Relaxed crystal structures

Mg2C (P42/mnm), relaxed in r2SCAN:
{"group": "P4_2/mnm", "cell": {"a": 5.043, "c": 3.531}, "sites": [["C", "2a", 0, 0, 0], ["Mg", "4f", 0.3078, 0.3078, 0]]}

MgI2 (P42/mnm), relaxed in r2SCAN:
{"group": "P4_2/mnm", "cell": {"a": 7.052, "c": 4.267}, "sites": [["Mg", "2a", 0, 0, 0], ["I", "4f", 0.3049, 0.3049, 0]]}

ZnC2 (P42/mnm), relaxed in r2SCAN:
{"group": "P4_2/mnm", "cell": {"a": 3.658, "c": 5.512}, "sites": [["Zn", "2a", 0, 0, 0], ["C", "4f", 0.3799, 0.3799, 0]]}
